Relaxed surfaces of Sr3Ta4O12 (Im-3)

Miller indices refer to the conventional cell with roughly a = 8.1 Å. A slab's termination, or an adsorbate's site, needn't be the most stable one. Unless it was free, the lattice is the bulk crystal's, which may come from another functional.

A (100) slab with Cl added as an adsorbate (1 Cl, 24 O, 6 Sr and 8 Ta atoms), relaxed in RPBE with the first 19 atoms held:
39
Lattice="8.1038 0 0 0 8.1038 0 0 0 21.5233" pbc="T T F"
O 2.018 0 6.522
O 6.086 0 6.522
O 0 2.018 6.52
O 4.052 1.978 6.454
O 1.979 4.052 6.452
O 6.125 4.052 6.452
O 0 6.086 6.52
O 4.052 6.126 6.454
Ta 2.049 2.049 6.593
Ta 6.055 2.049 6.593
Ta 2.049 6.054 6.593
Ta 6.055 6.054 6.593
Sr 0 0 8.521
Sr 4.052 0 8.521
O 1.981 1.983 8.521
O 6.123 1.983 8.521
Sr 0 4.052 8.521
O 1.981 6.121 8.521
O 6.123 6.121 8.521
O 6.154 0 10.437
O 4.043 1.857 10.415
O 2.008 4.052 10.433
O 4.043 6.246 10.415
O 1.996 0 10.625
O 8.103 2.154 10.625
O 8.103 5.95 10.624
Ta 6.066 2.01 10.689
Ta 2.076 2.062 10.678
O 6.034 4.052 10.738
Ta 2.076 6.042 10.678
Ta 6.066 6.094 10.689
Sr 4.05 0 12.548
O 5.711 1.903 12.522
O 5.711 6.2 12.522
O 2.287 2.293 12.552
O 2.287 5.811 12.552
Sr 0.24 4.052 12.72
Sr 4.39 4.052 12.933
Cl 6.548 4.052 14.959

A (100) slab with Cl added as an adsorbate (1 Cl, 24 O, 6 Sr and 8 Ta atoms), relaxed in RPBE with the first 19 atoms held:
39
Lattice="8.1038 0 0 0 8.1038 0 0 0 21.5233" pbc="T T F"
O 2.16 2.158 6.538
O 5.944 2.158 6.538
O 2.16 5.946 6.538
O 5.944 5.946 6.538
Sr 4.052 0 6.598
Sr 0 4.052 6.599
Sr 4.052 4.052 6.701
O 4.052 1.981 8.433
O 1.983 4.052 8.431
O 6.121 4.052 8.431
O 4.052 6.123 8.433
O 2.069 0 8.521
O 6.035 0 8.521
Ta 2.026 2.026 8.476
Ta 6.078 2.026 8.476
O 0 2.071 8.519
O 0 6.032 8.519
Ta 2.026 6.078 8.476
Ta 6.078 6.078 8.476
O 1.977 1.978 10.593
O 6.091 2.011 10.564
O 2.01 6.089 10.564
O 6.099 6.097 10.568
Sr 0.048 0.049 10.709
Sr 4.001 0.09 10.675
Sr 0.092 4.002 10.675
O 6.097 0.009 12.526
O 8.078 2.046 12.519
Ta 6.051 2.073 12.465
O 0.009 6.08 12.526
Ta 2.073 6.051 12.465
Ta 6.06 6.059 12.461
O 2.029 8.078 12.518
O 4.07 1.982 12.612
O 2.002 4.07 12.613
O 6.119 4.066 12.632
O 4.066 6.139 12.628
Ta 2.059 2.059 12.681
Cl 1.962 1.962 15.068

A (100) slab (24 O, 6 Sr and 8 Ta atoms), relaxed in RPBE with the first 19 atoms held:
38
Lattice="8.1038 0 0 0 8.1038 0 0 0 21.5233" pbc="T T F"
O 2.018 0 6.522
O 6.086 0 6.522
O 0 2.018 6.52
O 4.052 1.978 6.454
O 1.979 4.052 6.452
O 6.125 4.052 6.452
O 0 6.086 6.52
O 4.052 6.126 6.454
Ta 2.049 2.049 6.593
Ta 6.055 2.049 6.593
Ta 2.049 6.054 6.593
Ta 6.055 6.054 6.593
Sr 0 0 8.521
Sr 4.052 0 8.521
O 1.981 1.983 8.521
O 6.123 1.983 8.521
Sr 0 4.052 8.521
O 1.981 6.121 8.521
O 6.123 6.121 8.521
O 4.052 1.951 10.513
O 1.98 4.052 10.491
O 4.053 6.153 10.513
O 2.069 0 10.587
O 6.052 0 10.556
Ta 2.038 2.029 10.646
O 0.002 2.088 10.581
O 6.131 4.052 10.557
O 0.002 6.016 10.581
Ta 2.038 6.075 10.646
Ta 6.081 2.028 10.655
Ta 6.081 6.076 10.655
Sr 4.12 0 12.447
Sr 0.093 4.052 12.441
Sr 4.064 4.052 12.352
O 5.862 2.146 12.559
O 2.183 2.251 12.552
O 2.183 5.853 12.552
O 5.862 5.958 12.559

A (100) slab with SrO4 beyond the crystal's formula (40 O, 10 Sr and 12 Ta atoms), relaxed in r2SCAN:
62
Lattice="7.9879 0 0 0 7.9879 0 0 0 27.3818" pbc="T T F"
O 2.001 2.431 7.811
O 5.987 2.431 7.811
Sr 0 3.994 7.788
Sr 3.994 3.994 7.781
O 2.001 5.557 7.811
O 5.987 5.557 7.811
Ta 2.017 2.001 9.598
Ta 5.97 2.001 9.598
Ta 2.017 5.987 9.598
Ta 5.97 5.987 9.598
O 1.986 0 9.679
O 6.002 0 9.679
O 0 2.044 9.791
O 3.994 2.008 9.752
O 0 5.944 9.791
O 3.994 5.98 9.752
O 1.922 3.994 9.982
O 6.066 3.994 9.982
Sr 0 0 11.584
Sr 3.994 0 11.617
O 1.942 1.79 11.745
O 6.046 1.79 11.745
Sr 0 3.994 11.658
O 1.942 6.198 11.745
O 6.046 6.198 11.745
O 1.828 3.994 13.578
O 6.16 3.994 13.578
O 0 1.937 13.669
Ta 1.997 1.997 13.691
Ta 5.991 1.997 13.691
O 3.994 2.057 13.713
O 3.994 5.931 13.713
Ta 1.997 5.991 13.691
Ta 5.991 5.991 13.691
O 0 6.051 13.669
O 2.166 0 13.804
O 5.822 0 13.804
O 2.052 2.204 15.637
O 5.936 2.204 15.637
O 2.052 5.784 15.637
O 5.936 5.784 15.637
Sr 3.994 0 15.724
Sr 0 3.994 15.764
Sr 3.994 3.994 15.798
O 2.072 0 17.4
O 5.916 0 17.4
O 3.994 1.95 17.591
O 0 1.986 17.629
O 0 6.002 17.629
O 3.994 6.038 17.591
O 2.008 3.994 17.703
O 5.98 3.994 17.703
Ta 1.977 1.993 17.784
Ta 6.011 1.993 17.784
Ta 1.977 5.995 17.784
Ta 6.011 5.995 17.784
Sr 0 0 19.601
Sr 3.994 0 19.594
O 1.993 1.563 19.57
O 5.995 1.563 19.57
O 1.993 6.425 19.57
O 5.995 6.425 19.57

A (100) slab with Sr6Ta2O14 beyond the crystal's formula (62 O, 18 Sr and 18 Ta atoms), relaxed in r2SCAN:
98
Lattice="7.9879 0 0 0 15.9757 0 0 0 27.572" pbc="T T F"
O 5.28 5.11 7.452
O 7.495 7.289 7.932
Ta 5.768 6.676 8.253
O 4.273 7.758 8.273
Sr 1.847 7.856 8.831
Sr 4.039 4.058 9.423
O 2.224 2.297 9.805
O 1.918 10.237 9.816
O 5.758 2.277 9.872
Sr 7.954 4.037 9.886
O 2 5.604 9.87
O 5.944 5.752 9.946
O 6.037 10.444 9.932
Sr 7.981 11.948 9.939
O 5.711 13.739 9.918
O 2.288 13.751 9.883
Sr 3.978 11.852 9.955
Sr 4.026 15.848 9.952
O 1.948 7.945 11.535
Ta 2.015 2.012 11.642
O 1.991 15.972 11.633
O 5.977 -0.001 11.668
Ta 5.96 2.004 11.725
O 7.984 2.095 11.691
Ta 1.992 9.933 11.716
Ta 5.975 9.938 11.723
Ta 2.024 5.931 11.769
O 7.973 5.856 11.825
O 6.012 7.973 11.79
O 3.979 9.94 11.802
Ta 5.967 13.932 11.788
O 7.979 13.867 11.758
Ta 2.003 13.956 11.76
O 3.979 1.818 11.906
O 3.986 6.017 11.938
Ta 5.949 5.98 11.93
O 7.984 10.054 11.855
O 1.967 11.958 11.913
O 1.962 3.956 12.009
O 6.007 3.988 12.003
O 3.988 14.109 11.963
O 6.002 12.001 12.063
O 1.855 1.786 13.735
O 1.902 9.689 13.74
O 6.133 1.766 13.795
Sr 0 3.994 13.786
O 1.855 6.222 13.777
O 6.133 6.202 13.837
Sr 3.977 8.015 13.75
Sr 7.981 7.997 13.805
O 6.104 9.802 13.807
Sr 0 11.982 13.786
O 1.884 14.162 13.765
O 6.086 14.275 13.832
Sr 4.01 15.949 13.822
Sr 0.007 15.967 13.767
O 1.986 11.962 15.509
Ta 2.039 2.008 15.642
O 4.002 1.971 15.634
O 1.98 4 15.569
O 6.026 4.032 15.563
O 4 9.854 15.609
O 0.015 2.132 15.747
O 4.009 6.17 15.666
O 6.021 12.005 15.659
O 0.004 13.909 15.717
O 1.976 0.014 15.782
Ta 5.964 2.056 15.803
Ta 2.027 5.984 15.847
Ta 2.02 10.031 15.784
Ta 5.985 10.008 15.812
O 0.009 10.096 15.814
Ta 2.013 14.025 15.849
O 4.009 14.024 15.77
O 0.004 5.893 15.881
Ta 5.973 5.976 15.93
O 2.011 7.988 15.904
O 5.996 7.991 15.939
Ta 5.996 14.03 15.856
O 6.039 0.043 16.037
O 2.044 2.236 17.626
Sr 3.961 8.115 17.62
Sr 0.007 12.015 17.633
Sr 4.01 12.111 17.617
O 1.951 13.52 17.64
O 5.988 2.384 17.702
Sr 0.034 3.951 17.686
O 2.23 5.711 17.7
O 2.277 10.225 17.654
O 5.7 10.213 17.689
O 5.764 5.691 17.767
O 6.07 13.726 17.756
Sr 3.948 3.929 18.149
Sr 6.141 0.132 18.741
O 3.715 0.23 19.299
Ta 2.22 1.312 19.319
O 0.493 0.699 19.64
O 2.708 2.877 20.12
